Relaxed structures from a DFT study of the reaction Zn (adatom) + In (top layer) → Zn (top layer) + In (adatom) (an adatom's exchange into the top layer) on clean InN(10-10)

They can include metastable forms and reference structures, such as a clean host or a free molecule. Learned potentials proposed many of the starting structures, and made any amorphous part.

A slab (H16In48N48Zn), relaxed in r2SCAN+rVV10 with the first 48 atoms held:
113
Lattice="14.1508 0 0 0 11.4112 0 0 0 22.5" pbc="T T F"
H 0 5.147 6
H 3.538 5.147 6
H 7.075 5.147 6
H 10.613 5.147 6
H 0 10.852 6
H 3.538 10.852 6
H 7.075 10.852 6
H 10.613 10.852 6
H 0 2.487 6.701
H 3.538 2.487 6.701
H 7.075 2.487 6.701
H 10.613 2.487 6.701
H 0 8.193 6.701
H 3.538 8.193 6.701
H 7.075 8.193 6.701
H 10.613 8.193 6.701
In 0 0 7.658
In 3.538 0 7.658
In 7.075 0 7.658
In 10.613 0 7.658
N 0 2.165 7.658
N 3.538 2.165 7.658
N 7.075 2.165 7.658
N 10.613 2.165 7.658
In 0 5.706 7.658
In 3.538 5.706 7.658
In 7.075 5.706 7.658
In 10.613 5.706 7.658
N 0 7.87 7.658
N 3.538 7.87 7.658
N 7.075 7.87 7.658
N 10.613 7.87 7.658
In 1.769 2.853 8.68
In 5.307 2.853 8.68
In 8.844 2.853 8.68
In 12.382 2.853 8.68
N 1.769 5.018 8.68
N 5.307 5.018 8.68
N 8.844 5.018 8.68
N 12.382 5.018 8.68
In 1.769 8.558 8.68
In 5.307 8.558 8.68
In 8.844 8.558 8.68
In 12.382 8.558 8.68
N 1.769 10.723 8.68
N 5.307 10.723 8.68
N 8.844 10.723 8.68
N 12.382 10.723 8.68
N 1.768 2.131 10.701
N 5.306 2.123 10.688
N 8.845 2.132 10.7
N 12.382 2.136 10.711
In 1.763 5.655 10.735
In 5.306 5.663 10.721
In 8.849 5.655 10.735
In 12.382 5.651 10.747
N 1.77 7.835 10.704
N 5.307 7.84 10.704
N 8.843 7.834 10.704
N 12.382 7.832 10.705
In 1.77 11.363 10.74
In 5.307 11.359 10.737
In 8.843 11.363 10.739
In 12.382 11.364 10.739
In 0.005 2.846 11.705
In 3.548 2.826 11.702
In 7.065 2.826 11.701
In 10.608 2.846 11.704
N 3.545 4.988 11.746
N 7.067 4.989 11.744
In 10.614 8.55 11.7
In -0.001 8.55 11.699
In 3.537 8.561 11.694
In 7.077 8.561 11.694
N 0.006 5.001 11.784
N 10.608 5.002 11.785
N -0.001 10.704 11.769
N 3.539 10.71 11.778
N 7.076 10.711 11.777
N 10.613 10.705 11.768
N 0.017 2.13 13.795
N 10.597 2.129 13.794
N 3.605 2.162 13.779
N 7.008 2.163 13.779
In 3.529 5.634 13.825
In 7.085 5.635 13.821
N 0.008 7.822 13.787
N 3.546 7.792 13.775
N 7.068 7.793 13.775
N 10.605 7.823 13.788
In 3.558 0.015 13.894
In 7.058 0.017 13.894
In 0.013 5.664 13.909
In 10.599 5.665 13.909
In 0.004 11.382 13.885
In 10.608 11.382 13.884
Zn 5.307 2.965 14.327
In 1.821 2.988 14.539
In 8.793 2.99 14.538
In 12.382 3.003 14.544
In 1.785 8.722 14.525
In 5.307 8.721 14.511
In 8.828 8.722 14.527
In 12.383 8.712 14.536
N 5.308 4.879 14.788
N 12.38 5.024 14.833
N 1.784 10.739 14.813
N 5.308 10.719 14.825
N 8.83 10.74 14.815
N 12.382 10.733 14.821
N 1.797 5.016 14.853
N 8.815 5.018 14.854
In 5.325 5.361 16.855
